Relaxed structures from a DFT study of the reaction SiH3(NiPr2) → SiH3* + NiPr2* (dissociative adsorption) on Ru(0001), with a quarter layer of O in hcp hollows (2×2)

They can include metastable forms and reference structures, such as a clean host or a free molecule. Learned potentials proposed many of the starting structures, and made any amorphous part.

A slab (C6H17NO4Ru64Si), relaxed in r2SCAN+rVV10 with the first 32 atoms held:
93
Lattice="10.788 0 0 -5.394 9.3427 0 0 0 25" pbc="T T F"
Ru 0 1.557 6
Ru 2.697 1.557 6
Ru 5.394 1.557 6
Ru 8.091 1.557 6
Ru -1.348 3.893 6
Ru 1.349 3.893 6
Ru 4.046 3.893 6
Ru 6.743 3.893 6
Ru -2.697 6.229 6
Ru 0 6.229 6
Ru 2.697 6.229 6
Ru 5.394 6.229 6
Ru -4.045 8.564 6
Ru -1.348 8.564 6
Ru 1.349 8.564 6
Ru 4.046 8.564 6
Ru 1.349 0.779 8.126
Ru 4.045 0.779 8.126
Ru 6.743 0.779 8.126
Ru 9.44 0.779 8.126
Ru 0 3.114 8.126
Ru 2.697 3.114 8.126
Ru 5.394 3.114 8.126
Ru 8.091 3.114 8.126
Ru -1.348 5.45 8.126
Ru 1.349 5.45 8.126
Ru 4.046 5.45 8.126
Ru 6.743 5.45 8.126
Ru -2.697 7.786 8.126
Ru 0 7.786 8.126
Ru 2.697 7.786 8.126
Ru 5.394 7.786 8.126
Ru -0.004 1.558 10.216
Ru 5.389 1.561 10.22
Ru -2.704 6.233 10.218
Ru 2.695 6.233 10.218
Ru 2.693 1.532 10.282
Ru 8.087 1.532 10.278
Ru -1.327 3.91 10.273
Ru 1.322 3.908 10.274
Ru 4.067 3.911 10.281
Ru 6.716 3.91 10.278
Ru -0.003 6.202 10.272
Ru 5.392 6.197 10.269
Ru -4.021 8.579 10.278
Ru -1.376 8.581 10.279
Ru 1.37 8.582 10.277
Ru 4.016 8.578 10.274
Ru 2.694 3.119 12.275
Ru 8.087 3.118 12.272
Ru -0.003 7.789 12.271
Ru 5.393 7.8 12.326
Ru 1.432 0.745 12.368
Ru 3.965 0.738 12.376
Ru 6.815 0.738 12.37
Ru 9.351 0.746 12.361
Ru -0.003 3.213 12.365
Ru 5.391 3.211 12.374
Ru -1.27 5.405 12.365
Ru 1.261 5.406 12.365
Ru 4.117 5.402 12.37
Ru 6.669 5.403 12.369
Ru -2.686 7.879 12.369
Ru 2.678 7.881 12.365
O -0.005 1.575 13.497
O 5.392 1.565 13.51
O -2.683 6.225 13.501
O 2.67 6.235 13.499
H 5.36 8.27 13.979
H 4.609 6.101 15.129
H 8.783 1.02 15.182
Si 5.411 7.331 15.271
H -3.949 7.098 15.549
H 2.892 7.935 15.558
H 7.185 0.721 15.876
H 0.461 1.444 15.902
H 1.773 0.269 16.018
C 8.258 0.658 16.07
N 4.716 8.356 16.436
C 3.255 8.559 16.387
C 1.025 0.822 16.597
H 8.486 1.333 16.899
H 1.563 1.469 17.295
C -5.289 9.208 17.35
H 1.503 8.175 17.595
C 2.587 8.063 17.665
H 2.818 7.01 17.836
H 10.166 0.466 17.904
H -3.755 7.763 17.867
C -4.519 8.366 18.364
H 2.925 8.636 18.532
H 5.597 7.694 18.899
H -4.016 9.008 19.09

A slab (C6H17NO4Ru64Si), relaxed in r2SCAN+rVV10 with the first 32 atoms held:
93
Lattice="10.788 0 0 -5.394 9.3427 0 0 0 25" pbc="T T F"
Ru 0 1.557 6
Ru 2.697 1.557 6
Ru 5.394 1.557 6
Ru 8.091 1.557 6
Ru -1.348 3.893 6
Ru 1.349 3.893 6
Ru 4.046 3.893 6
Ru 6.743 3.893 6
Ru -2.697 6.229 6
Ru 0 6.229 6
Ru 2.697 6.229 6
Ru 5.394 6.229 6
Ru -4.045 8.564 6
Ru -1.348 8.564 6
Ru 1.349 8.564 6
Ru 4.046 8.564 6
Ru 1.349 0.779 8.126
Ru 4.045 0.779 8.126
Ru 6.743 0.779 8.126
Ru 9.44 0.779 8.126
Ru 0 3.114 8.126
Ru 2.697 3.114 8.126
Ru 5.394 3.114 8.126
Ru 8.091 3.114 8.126
Ru -1.348 5.45 8.126
Ru 1.349 5.45 8.126
Ru 4.046 5.45 8.126
Ru 6.743 5.45 8.126
Ru -2.697 7.786 8.126
Ru 0 7.786 8.126
Ru 2.697 7.786 8.126
Ru 5.394 7.786 8.126
Ru -0.006 1.559 10.219
Ru 5.388 1.558 10.218
Ru -2.701 6.232 10.218
Ru 2.689 6.232 10.218
Ru 2.692 1.529 10.276
Ru 8.085 1.529 10.28
Ru -1.329 3.909 10.278
Ru 1.322 3.907 10.275
Ru 4.067 3.91 10.273
Ru 6.717 3.909 10.274
Ru -0.002 6.2 10.273
Ru 5.391 6.202 10.275
Ru -4.026 8.581 10.278
Ru -1.375 8.583 10.276
Ru 1.374 8.584 10.274
Ru 4.018 8.578 10.281
Ru 2.694 3.115 12.27
Ru 8.087 3.115 12.273
Ru -0.009 7.782 12.321
Ru 5.39 7.787 12.275
Ru 1.42 0.736 12.371
Ru 3.956 0.746 12.365
Ru 6.818 0.743 12.372
Ru 9.356 0.734 12.376
Ru -0.004 3.204 12.368
Ru 5.39 3.214 12.365
Ru -1.282 5.397 12.362
Ru 1.272 5.392 12.361
Ru 4.122 5.406 12.367
Ru 6.658 5.406 12.372
Ru -2.712 7.877 12.364
Ru 2.7 7.877 12.372
O -0.006 1.56 13.511
O 5.381 1.58 13.498
O -2.707 6.228 13.51
O 2.698 6.216 13.501
H -0.259 7.436 14.01
H -2.377 8.728 15.036
H -0.942 4.876 15.279
H 0.807 5.158 15.339
H 5.587 0.123 15.399
Si 0.316 8.004 15.382
H 1.7 7.513 15.486
C -0.071 4.898 15.94
C -2.49 8.859 16.118
H 0.088 3.889 16.327
H -3.551 9.032 16.307
H 3.451 0.414 16.414
H -2.677 6.794 16.598
N -0.642 7.245 16.575
C -2.03 7.635 16.892
C -0.279 5.896 17.074
H 1.824 6.246 17.47
H -1.143 5.554 17.652
C 0.924 5.945 18.009
H 1.108 4.959 18.441
C -2.188 7.884 18.391
H -3.232 8.096 18.63
H -1.582 8.743 18.689
H 0.757 6.657 18.819
H -1.877 7.025 18.987

A slab (C6H17NO4Ru64Si), relaxed in r2SCAN+rVV10 with the first 32 atoms held:
93
Lattice="10.788 0 0 -5.394 9.3427 0 0 0 25" pbc="T T F"
Ru 0 1.557 6
Ru 2.697 1.557 6
Ru 5.394 1.557 6
Ru 8.091 1.557 6
Ru -1.348 3.893 6
Ru 1.349 3.893 6
Ru 4.046 3.893 6
Ru 6.743 3.893 6
Ru -2.697 6.229 6
Ru 0 6.229 6
Ru 2.697 6.229 6
Ru 5.394 6.229 6
Ru -4.045 8.564 6
Ru -1.348 8.564 6
Ru 1.349 8.564 6
Ru 4.046 8.564 6
Ru 1.349 0.779 8.126
Ru 4.045 0.779 8.126
Ru 6.743 0.779 8.126
Ru 9.44 0.779 8.126
Ru 0 3.114 8.126
Ru 2.697 3.114 8.126
Ru 5.394 3.114 8.126
Ru 8.091 3.114 8.126
Ru -1.348 5.45 8.126
Ru 1.349 5.45 8.126
Ru 4.046 5.45 8.126
Ru 6.743 5.45 8.126
Ru -2.697 7.786 8.126
Ru 0 7.786 8.126
Ru 2.697 7.786 8.126
Ru 5.394 7.786 8.126
Ru -0.003 1.556 10.216
Ru 5.394 1.563 10.228
Ru -2.708 6.229 10.228
Ru 2.696 6.233 10.214
Ru 4.019 8.576 10.248
Ru 2.688 1.531 10.268
Ru 8.086 1.532 10.266
Ru -1.328 3.905 10.26
Ru 1.326 3.902 10.256
Ru 4.063 3.916 10.268
Ru 6.709 3.902 10.267
Ru -0.009 6.203 10.26
Ru 5.37 6.204 10.272
Ru -4.017 8.591 10.262
Ru -1.372 8.574 10.272
Ru 1.361 8.586 10.263
Ru 2.686 3.109 12.284
Ru 8.083 3.118 12.262
Ru -1.26 5.393 12.348
Ru 1.249 5.399 12.34
Ru 0 7.789 12.265
Ru 5.391 7.784 12.347
Ru 3.976 0.741 12.361
Ru 6.829 0.735 12.363
Ru 9.368 0.742 12.355
Ru 1.433 0.767 12.399
Ru -0.001 3.208 12.355
Ru 5.421 3.187 12.391
Ru 6.702 5.39 12.366
Ru -2.667 7.878 12.385
Ru 2.683 7.878 12.353
Ru 4.086 5.433 12.53
O 5.415 1.517 13.512
O -0.02 1.605 13.511
H 3.953 3.917 13.473
O -2.615 6.214 13.494
O 2.513 6.269 13.537
H -4.283 8.48 13.481
Si 5.147 6.686 14.426
H 3.189 8.476 14.592
H 6.249 5.915 15.069
H 1.126 8.443 15.621
C 3.266 8.308 15.68
H 1.72 6.789 15.816
N 4.348 7.32 15.807
H 9.941 0.71 15.883
H 8.206 1.043 15.929
C 1.882 7.823 16.116
C 8.982 0.343 16.252
H -4.01 8.096 16.694
H 5.433 6.032 16.987
C 4.953 7.005 17.125
H 1.726 7.914 17.19
H 8.993 0.345 17.343
C 6.063 7.985 17.512
H -5.117 8.971 17.758
H 3.162 6.119 17.981
C 3.943 6.83 18.251
H -4.189 7.608 18.385
H 3.474 7.773 18.533
H 4.465 6.449 19.131

A slab (C6H17NO4Ru64Si), relaxed in r2SCAN+rVV10 with the first 32 atoms held:
93
Lattice="10.788 0 0 -5.394 9.3427 0 0 0 25" pbc="T T F"
Ru 0 1.557 6
Ru 2.697 1.557 6
Ru 5.394 1.557 6
Ru 8.091 1.557 6
Ru -1.348 3.893 6
Ru 1.348 3.893 6
Ru 4.045 3.893 6
Ru 6.743 3.893 6
Ru -2.697 6.228 6
Ru 0 6.228 6
Ru 2.697 6.228 6
Ru 5.394 6.228 6
Ru -4.045 8.564 6
Ru -1.348 8.564 6
Ru 1.348 8.564 6
Ru 4.045 8.564 6
Ru 1.348 0.779 8.126
Ru 4.045 0.779 8.126
Ru 6.743 0.779 8.126
Ru 9.44 0.779 8.126
Ru 0 3.114 8.126
Ru 2.697 3.114 8.126
Ru 5.394 3.114 8.126
Ru 8.091 3.114 8.126
Ru -1.348 5.45 8.126
Ru 1.348 5.45 8.126
Ru 4.045 5.45 8.126
Ru 6.743 5.45 8.126
Ru -2.697 7.786 8.126
Ru 0 7.786 8.126
Ru 2.697 7.786 8.126
Ru 5.394 7.786 8.126
Ru -0.005 1.558 10.216
Ru 5.39 1.56 10.218
Ru -2.704 6.232 10.221
Ru 2.694 6.232 10.217
Ru 2.694 1.53 10.279
Ru 8.088 1.531 10.28
Ru -1.326 3.91 10.275
Ru 1.322 3.908 10.274
Ru 4.067 3.907 10.277
Ru 6.716 3.909 10.278
Ru -0.003 6.201 10.275
Ru 5.394 6.2 10.271
Ru -4.02 8.578 10.276
Ru -1.376 8.579 10.279
Ru 1.369 8.581 10.279
Ru 4.017 8.581 10.271
Ru 2.693 3.117 12.273
Ru 8.087 3.117 12.273
Ru -0.004 7.788 12.274
Ru 5.383 7.793 12.328
Ru 1.429 0.742 12.364
Ru 3.963 0.736 12.373
Ru 6.816 0.738 12.372
Ru 9.349 0.747 12.366
Ru -0.002 3.212 12.366
Ru 5.389 3.209 12.372
Ru -1.27 5.406 12.369
Ru 1.264 5.404 12.367
Ru 4.116 5.397 12.359
Ru 6.667 5.399 12.369
Ru -2.69 7.877 12.37
Ru 2.679 7.879 12.364
O -0.001 1.571 13.494
O 5.389 1.561 13.507
O -2.685 6.228 13.508
O 2.689 6.223 13.499
H 4.972 8.099 13.977
H 5.806 5.952 15.092
Si 5.704 7.417 15.241
H 2.227 8.253 15.278
H -3.805 8.125 15.442
H 3.476 6.166 15.82
H 9.173 0.941 15.867
H 0.147 0.988 15.899
H 1.261 7.071 16.166
C 2.118 7.743 16.239
C 10.044 0.907 16.526
N 4.606 7.761 16.495
C 3.377 6.948 16.581
H 1.89 8.493 17.001
H -0.772 1.781 17.18
C 4.672 8.965 17.346
H -3.977 8.947 17.707
C 3.263 6.263 17.94
H 2.382 5.619 17.963
H 3.773 8.946 17.968
H 4.146 5.653 18.137
C -4.908 8.914 18.277
H 3.161 6.992 18.747
H 5.873 7.998 18.869
H 0.481 0.427 18.956

A slab (C6H17NO4Ru64Si), relaxed in r2SCAN+rVV10 with the first 32 atoms held:
93
Lattice="10.788 0 0 -5.394 9.3427 0 0 0 25" pbc="T T F"
Ru 0 1.557 6
Ru 2.697 1.557 6
Ru 5.394 1.557 6
Ru 8.091 1.557 6
Ru -1.348 3.893 6
Ru 1.349 3.893 6
Ru 4.046 3.893 6
Ru 6.743 3.893 6
Ru -2.697 6.229 6
Ru 0 6.229 6
Ru 2.697 6.229 6
Ru 5.394 6.229 6
Ru -4.045 8.564 6
Ru -1.348 8.564 6
Ru 1.349 8.564 6
Ru 4.046 8.564 6
Ru 1.349 0.779 8.126
Ru 4.045 0.779 8.126
Ru 6.743 0.779 8.126
Ru 9.44 0.779 8.126
Ru 0 3.114 8.126
Ru 2.697 3.114 8.126
Ru 5.394 3.114 8.126
Ru 8.091 3.114 8.126
Ru -1.348 5.45 8.126
Ru 1.349 5.45 8.126
Ru 4.046 5.45 8.126
Ru 6.743 5.45 8.126
Ru -2.697 7.786 8.126
Ru 0 7.786 8.126
Ru 2.697 7.786 8.126
Ru 5.394 7.786 8.126
Ru 0.003 1.557 10.226
Ru 5.385 1.555 10.207
Ru -2.702 6.234 10.236
Ru -0.006 6.203 10.24
Ru 2.685 6.234 10.214
Ru 1.383 8.592 10.242
Ru 2.689 1.531 10.287
Ru 8.081 1.549 10.281
Ru -1.336 3.899 10.253
Ru 1.319 3.906 10.279
Ru 4.052 3.899 10.27
Ru 6.725 3.895 10.256
Ru 5.381 6.239 10.26
Ru -4.05 8.571 10.267
Ru -1.377 8.584 10.251
Ru 4.055 8.553 10.298
Ru 2.68 3.111 12.282
Ru 5.381 3.195 12.343
Ru 8.078 3.15 12.273
Ru 4.091 5.386 12.333
Ru 6.693 5.403 12.287
Ru -2.676 7.789 12.349
Ru 0.005 7.8 12.326
Ru 1.435 0.737 12.364
Ru 3.961 0.75 12.367
Ru 6.825 0.765 12.369
Ru 9.356 0.752 12.363
Ru -0.012 3.234 12.353
Ru 1.253 5.4 12.356
Ru -1.352 5.455 12.353
Ru 2.695 7.881 12.357
Ru 5.413 7.735 12.516
O 0.014 1.604 13.463
O 5.377 1.588 13.5
O 2.67 6.214 13.465
H 0.688 8.204 13.785
O -2.158 6.504 14.033
H 6.503 5.861 14.42
Si -0.773 7.3 14.533
N 5.305 7.535 14.464
H 4.141 9.212 14.528
H 4.169 5.012 14.856
C 5.864 6.371 15.171
C 4.647 8.582 15.273
H 1.122 0.357 15.43
H 0.036 6.37 15.372
H -1.184 8.449 15.391
C 4.866 5.306 15.642
H 2.861 7.405 15.686
H 5.438 4.419 15.925
C 0.223 0.169 16.017
H -3.313 7.535 16.072
H -0.275 1.127 16.176
C 3.534 8.092 16.199
C 6.801 6.722 16.327
H 4.287 5.629 16.504
H 2.96 8.963 16.523
H 7.4 5.838 16.558
H -4.885 9.109 16.987
H 3.927 7.608 17.094
H 6.239 6.988 17.224

A slab (C6H17NO4Ru64Si), relaxed in r2SCAN+rVV10 with the first 32 atoms held:
93
Lattice="10.788 0 0 -5.394 9.3427 0 0 0 25" pbc="T T F"
Ru 0 1.557 6
Ru 2.697 1.557 6
Ru 5.394 1.557 6
Ru 8.091 1.557 6
Ru -1.348 3.893 6
Ru 1.349 3.893 6
Ru 4.046 3.893 6
Ru 6.743 3.893 6
Ru -2.697 6.229 6
Ru 0 6.229 6
Ru 2.697 6.229 6
Ru 5.394 6.229 6
Ru -4.045 8.564 6
Ru -1.348 8.564 6
Ru 1.349 8.564 6
Ru 4.046 8.564 6
Ru 1.349 0.779 8.126
Ru 4.045 0.779 8.126
Ru 6.743 0.779 8.126
Ru 9.44 0.779 8.126
Ru 0 3.114 8.126
Ru 2.697 3.114 8.126
Ru 5.394 3.114 8.126
Ru 8.091 3.114 8.126
Ru -1.348 5.45 8.126
Ru 1.349 5.45 8.126
Ru 4.046 5.45 8.126
Ru 6.743 5.45 8.126
Ru -2.697 7.786 8.126
Ru 0 7.786 8.126
Ru 2.697 7.786 8.126
Ru 5.394 7.786 8.126
Ru 0.004 1.557 10.226
Ru 5.388 1.556 10.207
Ru -1.333 3.9 10.25
Ru -2.699 6.234 10.232
Ru -0.004 6.203 10.238
Ru 2.691 6.235 10.217
Ru 1.385 8.589 10.242
Ru 2.692 1.532 10.286
Ru 8.085 1.543 10.278
Ru 1.324 3.903 10.278
Ru 4.054 3.899 10.273
Ru 6.728 3.894 10.254
Ru 5.396 6.237 10.267
Ru -4.054 8.567 10.276
Ru -1.372 8.586 10.252
Ru 4.056 8.557 10.294
Ru 2.684 3.11 12.285
Ru 8.083 3.142 12.267
Ru -0.01 3.234 12.35
Ru 5.385 3.193 12.344
Ru 1.247 5.396 12.349
Ru 4.101 5.383 12.344
Ru 6.72 5.392 12.283
Ru -2.678 7.8 12.341
Ru 0.008 7.795 12.329
Ru 1.438 0.742 12.366
Ru 3.966 0.75 12.366
Ru 6.83 0.762 12.367
Ru 9.365 0.751 12.362
Ru -1.354 5.455 12.351
Ru 2.7 7.885 12.361
Ru 5.42 7.721 12.534
O 2.644 6.225 13.446
O 0.002 1.611 13.466
O 5.384 1.585 13.499
H 0.68 8.19 13.79
O -2.218 6.518 14.026
H 4.585 5.619 14.363
Si -0.803 7.28 14.516
N 5.423 7.496 14.49
H -4.423 9.3 14.699
H 6.976 5.301 14.995
H 9.214 0.184 15.092
C 5.015 6.252 15.162
H -0.018 6.323 15.348
H -1.171 8.435 15.382
C 5.796 8.633 15.355
C 6.146 5.367 15.701
H 5.74 4.362 15.847
H 3.084 7.02 15.806
C 9.984 0.094 15.863
H -0.471 1.101 16.12
C 3.897 6.407 16.19
H -3.205 7.709 16.183
H 3.498 5.413 16.406
C -4.058 8.295 16.516
H 6.543 5.717 16.652
H 4.144 8.984 16.747
H -3.685 9.235 16.927
H 4.259 6.83 17.127
H 6.22 7.763 17.32

A slab (C6H17NO4Ru64Si), relaxed in r2SCAN+rVV10 with the first 32 atoms held:
93
Lattice="10.788 0 0 -5.394 9.3427 0 0 0 25" pbc="T T F"
Ru 0 1.557 6
Ru 2.697 1.557 6
Ru 5.394 1.557 6
Ru 8.091 1.557 6
Ru -1.348 3.893 6
Ru 1.349 3.893 6
Ru 4.046 3.893 6
Ru 6.743 3.893 6
Ru -2.697 6.229 6
Ru 0 6.229 6
Ru 2.697 6.229 6
Ru 5.394 6.229 6
Ru -4.045 8.564 6
Ru -1.348 8.564 6
Ru 1.349 8.564 6
Ru 4.046 8.564 6
Ru 1.349 0.779 8.126
Ru 4.045 0.779 8.126
Ru 6.743 0.779 8.126
Ru 9.44 0.779 8.126
Ru 0 3.114 8.126
Ru 2.697 3.114 8.126
Ru 5.394 3.114 8.126
Ru 8.091 3.114 8.126
Ru -1.348 5.45 8.126
Ru 1.349 5.45 8.126
Ru 4.046 5.45 8.126
Ru 6.743 5.45 8.126
Ru -2.697 7.786 8.126
Ru 0 7.786 8.126
Ru 2.697 7.786 8.126
Ru 5.394 7.786 8.126
Ru -0.004 1.554 10.218
Ru 5.389 1.555 10.211
Ru -1.331 3.894 10.241
Ru -2.705 6.233 10.225
Ru -0.002 6.208 10.241
Ru 2.694 6.234 10.22
Ru 1.36 8.579 10.248
Ru 2.694 1.538 10.281
Ru 8.076 1.546 10.275
Ru 1.327 3.904 10.264
Ru 4.065 3.907 10.279
Ru 6.717 3.914 10.265
Ru 5.399 6.235 10.27
Ru -4.062 8.572 10.27
Ru -1.373 8.585 10.255
Ru 4.051 8.565 10.291
Ru 9.342 0.77 12.344
Ru 2.693 3.121 12.277
Ru 8.082 3.142 12.261
Ru -0.003 3.209 12.341
Ru -1.293 5.39 12.311
Ru 1.254 5.382 12.339
Ru -2.705 7.847 12.33
Ru 1.435 0.739 12.357
Ru 3.961 0.751 12.365
Ru 6.808 0.752 12.353
Ru 5.395 3.214 12.366
Ru 4.137 5.39 12.353
Ru 6.709 5.432 12.359
Ru -0.03 7.778 12.408
Ru 2.678 7.873 12.352
Ru 5.357 7.809 12.558
O 2.685 6.138 13.436
O 0.02 1.591 13.47
O 5.379 1.587 13.492
O -2.478 6.274 13.816
H 0.475 8.057 13.959
Si -1.058 7.054 14.435
H 3.083 8.161 14.352
N 5.128 8.011 14.507
H -3.638 8.031 14.686
H 9.385 1.065 15.173
C 3.829 8.219 15.167
H -0.371 6.043 15.289
H 6.258 5.765 15.419
C -4.474 7.943 15.381
H -1.554 8.107 15.367
C 8.952 0.264 15.77
H 7.868 0.406 15.795
H 3.657 6.131 15.774
H 0.924 0.722 15.879
C 6.471 6.595 16.094
C 3.423 7.124 16.153
H 2.342 7.185 16.301
H -3.283 6.501 16.433
C -4.308 9.101 16.364
H -3.281 9.073 16.734
H 9.324 0.351 16.789
H 5.828 6.515 16.969
H 3.899 7.268 17.124
H -4.97 9.014 17.226

A slab (C6H17NO4Ru64Si), relaxed in r2SCAN+rVV10 with the first 32 atoms held:
93
Lattice="10.788 0 0 -5.394 9.3427 0 0 0 25" pbc="T T F"
Ru 0 1.557 6
Ru 2.697 1.557 6
Ru 5.394 1.557 6
Ru 8.091 1.557 6
Ru -1.348 3.893 6
Ru 1.348 3.893 6
Ru 4.045 3.893 6
Ru 6.743 3.893 6
Ru -2.697 6.228 6
Ru 0 6.228 6
Ru 2.697 6.228 6
Ru 5.394 6.228 6
Ru -4.045 8.564 6
Ru -1.348 8.564 6
Ru 1.348 8.564 6
Ru 4.045 8.564 6
Ru 1.348 0.779 8.126
Ru 4.045 0.779 8.126
Ru 6.743 0.779 8.126
Ru 9.44 0.779 8.126
Ru 0 3.114 8.126
Ru 2.697 3.114 8.126
Ru 5.394 3.114 8.126
Ru 8.091 3.114 8.126
Ru -1.348 5.45 8.126
Ru 1.348 5.45 8.126
Ru 4.045 5.45 8.126
Ru 6.743 5.45 8.126
Ru -2.697 7.786 8.126
Ru 0 7.786 8.126
Ru 2.697 7.786 8.126
Ru 5.394 7.786 8.126
Ru -0.009 1.554 10.217
Ru 2.695 1.553 10.247
Ru 4.044 3.918 10.244
Ru 6.721 3.909 10.246
Ru -2.714 6.23 10.221
Ru 2.709 6.236 10.224
Ru 1.357 8.564 10.223
Ru 8.09 1.531 10.252
Ru 5.393 1.568 10.251
Ru -1.326 3.909 10.253
Ru 1.333 3.897 10.275
Ru -0.005 6.212 10.268
Ru 5.396 6.234 10.272
Ru -4.057 8.569 10.284
Ru -1.355 8.574 10.26
Ru 4.045 8.571 10.288
Ru 1.432 0.763 12.336
Ru 3.991 0.758 12.307
Ru 2.724 3.106 12.271
Ru 8.091 3.121 12.32
Ru 5.362 3.172 12.329
Ru -1.258 5.409 12.345
Ru 1.256 5.401 12.346
Ru 4.103 5.433 12.339
Ru 6.667 5.419 12.344
Ru -0.002 7.827 12.281
Ru -2.687 7.884 12.349
Ru 2.697 7.875 12.348
Ru 9.37 0.732 12.365
Ru 6.771 0.76 12.397
Ru 0.004 3.216 12.354
Ru 5.414 7.823 12.58
H 5.452 0.044 13.411
O 0 1.583 13.477
O -2.677 6.202 13.451
O 2.649 6.204 13.464
H 8.225 3.329 14.009
Si 6.894 2.241 14.28
O 5.536 3.125 14.39
H -3.216 8.142 14.448
N 5.532 7.947 14.523
H 3.493 7.902 14.634
C -3.983 8.166 15.237
H 1.195 1.004 15.279
H 4.517 5.6 15.264
C 4.316 7.781 15.345
H 7.377 1.8 15.617
H 7.001 6.065 15.785
C 1.611 0.203 15.886
C 4.167 6.377 15.947
H 2.687 0.369 15.975
H 9.628 0.516 15.993
H 3.109 6.196 16.143
C -3.613 7.051 16.213
H -2.549 7.142 16.441
C 4.093 8.859 16.403
H 3.06 8.774 16.748
H 1.181 0.259 16.884
H 4.71 6.279 16.887
H 6.625 7.141 17.151
H 4.74 8.73 17.271
